Relaxed structures: Cmme Pb2OClF(010) on P4/nmm Ba2OTe(001)

4 cells of Pb2OClF(010) on 5 of Ba2OTe(001), with [001] along [120]; the film is strained by −1.6% and −1.7% in the plane and +1.6% along its normal. The learned potential PET-MAD placed the film on the substrate, for up to three pairs of terminations. DFT then relaxed up to 6 Å on each side of the interface, with the rest of the substrate held and the rest of the film rigid, and the same atoms of each slab alone.

The interface (40 Ba, 24 Cl, 24 F, 44 O, 48 Pb and 20 Te atoms), relaxed in r2SCAN+rVV10:
200
Lattice="5.0417 10.0835 0 -10.0835 5.0417 0 0 0 51.2" pbc="T T F"
Ba -5.038 2.524 6.684
Ba 0.003 2.524 6.684
Ba -5.038 7.565 6.684
Ba 0.003 7.565 6.684
Ba -5.038 12.607 6.684
Te -7.561 5.045 7.006
Te -2.519 5.045 7.006
Te 2.523 5.045 7.006
Te -2.519 10.087 7.006
Te 2.523 10.087 7.006
O -5.037 2.526 9.064
O 0.005 2.526 9.064
O -5.037 7.567 9.064
O 0.005 7.567 9.064
O -5.037 12.609 9.064
Ba -2.528 2.521 9.966
Ba -5.048 5.042 9.97
Ba -0.006 5.042 9.97
Ba -7.57 7.563 9.966
Ba -2.528 7.563 9.966
Ba 2.514 7.563 9.966
Ba -5.048 10.083 9.97
Ba -0.006 10.083 9.97
Ba 5.036 10.083 9.97
Ba -2.528 12.605 9.966
O -7.563 5.042 10.847
O -2.521 5.042 10.847
O 2.521 5.042 10.847
O -2.521 10.084 10.847
O 2.521 10.084 10.847
Te -5.042 2.521 12.931
Te 0 2.521 12.931
Te -5.042 7.563 12.931
Te 0 7.563 12.931
Te -5.042 12.604 12.931
Ba -7.563 5.042 13.286
Ba -2.521 5.042 13.286
Ba 2.521 5.042 13.286
Ba -2.521 10.084 13.286
Ba 2.521 10.084 13.286
Ba -5.042 2.521 16.6
Ba 0 2.521 16.6
Ba -5.042 7.563 16.6
Ba 0 7.563 16.6
Ba -5.042 12.604 16.6
Te -7.563 5.042 16.954
Te -2.521 5.042 16.954
Te 2.521 5.042 16.954
Te -2.521 10.084 16.954
Te 2.521 10.084 16.954
O -5.042 2.521 19.038
O 0 2.521 19.038
O -5.042 7.563 19.038
O 0 7.563 19.038
O -5.042 12.604 19.038
Ba -2.527 2.533 19.925
Ba 0.022 5.045 19.937
Ba -7.557 7.539 19.941
Ba -2.52 7.543 19.929
Ba -5.053 10.081 19.93
Ba 0.01 10.078 19.931
Ba 5.029 10.075 19.93
Ba -2.518 12.607 19.935
Ba -5.045 5.037 19.969
Ba 2.52 7.557 19.967
O -7.601 5.031 20.847
O -2.484 5.033 20.838
O -7.553 10.037 20.847
O -2.528 10.071 20.848
O 2.526 10.115 20.834
Te -5.095 2.559 22.878
Te -5 7.481 22.918
Te 0.064 7.6 22.867
Te -5.097 12.552 22.917
Te 0.01 2.518 23.108
Ba -2.491 5.042 23.247
Ba -2.519 10.06 23.195
Ba 2.503 10.109 23.243
Ba -7.596 5.003 23.264
Ba -7.537 10.049 23.263
Cl -1.455 6.248 26.172
Cl 1.416 11.19 26.195
Cl -6.396 9.102 26.262
Cl -3.533 14.023 26.281
Pb -4.815 11.736 27.548
Pb -2.413 4.073 27.644
Pb 1.203 5.131 27.647
Pb -7.426 6.736 27.582
Pb -3.811 7.613 27.602
Pb 0.211 9.079 27.61
Pb 3.867 10.136 27.649
Pb -1.147 12.641 27.613
F -6.767 4.552 28.886
O -3.185 5.801 28.927
F -1.931 8.325 28.922
O 2.02 9.508 28.936
F -4.334 9.643 28.925
O -0.541 10.768 28.929
F -6.914 10.93 28.887
O -2.987 12.097 28.911
F -1.754 1.94 28.993
O -0.64 4.514 28.979
F -9.339 5.855 28.992
O -5.645 7.103 28.959
O -8.191 8.401 28.958
O -5.551 13.358 28.966
F -4.383 3.255 29.056
F 0.689 7.032 29.057
Pb -6.316 8.901 30.231
Pb -3.698 13.869 30.232
Pb 0.129 2.816 30.329
Pb -4.959 5.351 30.301
Pb -1.341 6.303 30.269
Pb 2.719 7.817 30.306
Pb -2.365 10.352 30.261
Pb 1.279 11.273 30.271
Cl -2.383 4.058 32.116
Cl 1.283 5.088 32.115
Cl -7.425 6.579 32.116
Cl -3.758 7.609 32.115
Cl 0.138 9.1 32.116
Cl 3.804 10.13 32.115
Cl -4.904 11.621 32.116
Cl -1.238 12.65 32.115
Pb 0.155 2.818 33.951
Pb -4.887 5.339 33.951
Pb -1.251 6.326 33.952
Pb 2.676 7.86 33.951
Pb -6.293 8.846 33.952
Pb -2.366 10.381 33.951
Pb 1.27 11.367 33.952
Pb -3.772 13.888 33.952
F -1.809 2.05 35.279
F -4.33 3.313 35.283
F -6.85 4.571 35.279
O -0.55 4.572 35.278
F -9.372 5.833 35.283
O -3.071 5.833 35.285
O -5.591 7.093 35.278
F 0.712 7.092 35.279
O -8.113 8.354 35.285
F -1.809 8.354 35.283
F -4.33 9.613 35.279
O 1.971 9.614 35.278
F -6.851 10.875 35.283
O -0.55 10.875 35.285
O -3.071 12.135 35.278
O -5.592 13.396 35.285
Pb -2.367 4.078 36.611
Pb 1.269 5.065 36.611
Pb -7.409 6.599 36.611
Pb -3.773 7.586 36.611
Pb 0.153 9.12 36.611
Pb 3.79 10.106 36.611
Pb -4.888 11.641 36.611
Pb -1.252 12.627 36.611
Cl -1.238 6.348 38.45
Cl -6.279 8.869 38.45
Cl 1.283 11.39 38.45
Cl -3.758 13.911 38.45
Cl 0.138 2.798 38.451
Cl -4.904 5.318 38.451
Cl 2.659 7.839 38.451
Cl -2.383 10.36 38.451
Pb -2.363 4.103 40.334
Pb 1.276 5.076 40.293
Pb -7.405 6.623 40.334
Pb -3.766 7.596 40.293
Pb 0.158 9.144 40.334
Pb 3.797 10.117 40.293
Pb -4.884 11.665 40.334
Pb -1.245 12.638 40.293
F -1.767 2.059 41.625
F -4.354 3.347 41.62
F -6.809 4.58 41.625
F -9.395 5.867 41.62
F 0.754 7.101 41.625
F -1.833 8.388 41.62
F -4.288 9.621 41.625
F -6.875 10.909 41.62
O -0.522 4.594 41.65
O -3.073 5.876 41.653
O -5.564 7.115 41.65
O -8.115 8.397 41.653
O 1.999 9.636 41.65
O -0.552 10.918 41.653
O -3.043 12.157 41.65
O -5.594 13.439 41.653
Pb 0.129 2.777 42.957
Pb -4.913 5.298 42.957
Pb -1.276 6.271 43.01
Pb 2.65 7.819 42.957
Pb -6.318 8.792 43.01
Pb -2.392 10.34 42.957
Pb 1.245 11.313 43.01
Pb -3.797 13.834 43.01
Cl -2.37 4.093 44.452
Cl -7.411 6.614 44.452
Cl 0.151 9.135 44.452
Cl -4.891 11.656 44.452

The strained slab of Cmme Pb2OClF(010) alone (24 Cl, 24 F, 24 O and 48 Pb atoms), relaxed in r2SCAN+rVV10:
120
Lattice="5.0417 10.0835 0 -10.0835 5.0417 0 0 0 32" pbc="T T F"
Cl -1.255 6.293 6.87
Cl -6.296 8.817 6.871
Cl 1.266 11.339 6.874
Cl -3.776 13.858 6.872
Pb -2.338 4.13 8.303
Pb 1.297 5.098 8.345
Pb -7.378 6.652 8.303
Pb -3.743 7.619 8.345
Pb 0.183 9.171 8.303
Pb 3.818 10.139 8.345
Pb -4.858 11.693 8.303
Pb -1.224 12.66 8.345
F -1.778 1.996 9.68
F -4.381 3.297 9.679
F -6.82 4.517 9.679
O -0.546 4.519 9.653
F -9.421 5.818 9.679
O -3.102 5.797 9.653
O -5.586 7.04 9.653
F 0.743 7.038 9.679
O -8.144 8.319 9.652
F -1.858 8.339 9.679
F -4.3 9.559 9.679
O 1.974 9.561 9.652
O -0.581 10.838 9.652
F -6.901 10.86 9.679
O -3.067 12.081 9.653
O -5.623 13.359 9.653
Pb 0.147 2.797 11.011
Pb -4.895 5.317 11.011
Pb -1.253 6.299 10.964
Pb 2.667 7.839 11.011
Pb -6.295 8.82 10.964
Pb -2.374 10.359 11.011
Pb 1.267 11.34 10.965
Pb -3.774 13.861 10.964
Cl -2.377 4.05 12.834
Cl 1.289 5.079 12.833
Cl -7.418 6.571 12.834
Cl -3.752 7.6 12.833
Cl 0.144 9.091 12.834
Cl 3.81 10.121 12.833
Cl -4.897 11.612 12.834
Cl -1.231 12.642 12.833
Pb 0.161 2.81 14.668
Pb -4.88 5.331 14.668
Pb -1.245 6.317 14.669
Pb 2.682 7.852 14.668
Pb -6.287 8.838 14.669
Pb -2.36 10.373 14.668
Pb 1.276 11.359 14.669
Pb -3.766 13.88 14.669
F -1.802 2.042 15.996
F -4.324 3.304 16.001
F -6.844 4.562 15.996
O -0.543 4.564 15.996
F -9.366 5.825 16.001
O -3.065 5.825 16.003
O -5.585 7.085 15.996
F 0.718 7.083 15.996
O -8.107 8.346 16.003
F -1.803 8.346 16.001
F -4.323 9.604 15.996
O 1.977 9.606 15.996
F -6.845 10.867 16.001
O -0.544 10.867 16.003
O -3.064 12.127 15.996
O -5.586 13.387 16.003
Pb -2.361 4.07 17.328
Pb 1.275 5.056 17.329
Pb -7.403 6.591 17.328
Pb -3.767 7.577 17.329
Pb 0.16 9.111 17.328
Pb 3.796 10.098 17.329
Pb -4.882 11.632 17.328
Pb -1.246 12.619 17.329
Cl 0.144 2.789 19.168
Cl -4.897 5.31 19.168
Cl -1.231 6.34 19.168
Cl 2.665 7.831 19.168
Cl -6.273 8.861 19.168
Cl -2.377 10.352 19.168
Cl 1.289 11.382 19.168
Cl -3.752 13.902 19.168
Pb 1.282 5.067 21.011
Pb -3.759 7.588 21.011
Pb 3.803 10.109 21.011
Pb -1.239 12.63 21.011
Pb -2.357 4.094 21.052
Pb -7.399 6.615 21.052
Pb 0.164 9.136 21.052
Pb -4.878 11.657 21.052
F -1.761 2.05 22.343
F -4.347 3.338 22.337
F -6.802 4.571 22.343
F -9.389 5.859 22.337
F 0.76 7.092 22.343
F -1.827 8.38 22.337
F -4.282 9.613 22.343
F -6.868 10.901 22.337
O -0.516 4.586 22.368
O -3.067 5.868 22.37
O -5.558 7.107 22.368
O -8.109 8.389 22.37
O 2.005 9.628 22.368
O -0.546 10.909 22.37
O -3.037 12.149 22.368
O -5.588 13.43 22.37
Pb 0.135 2.769 23.675
Pb -4.907 5.289 23.675
Pb -1.27 6.263 23.727
Pb 2.656 7.81 23.675
Pb -6.312 8.784 23.727
Pb -2.386 10.331 23.675
Pb 1.251 11.305 23.727
Pb -3.791 13.825 23.727
Cl -2.364 4.085 25.17
Cl -7.405 6.606 25.17
Cl 0.157 9.127 25.17
Cl -4.884 11.648 25.17
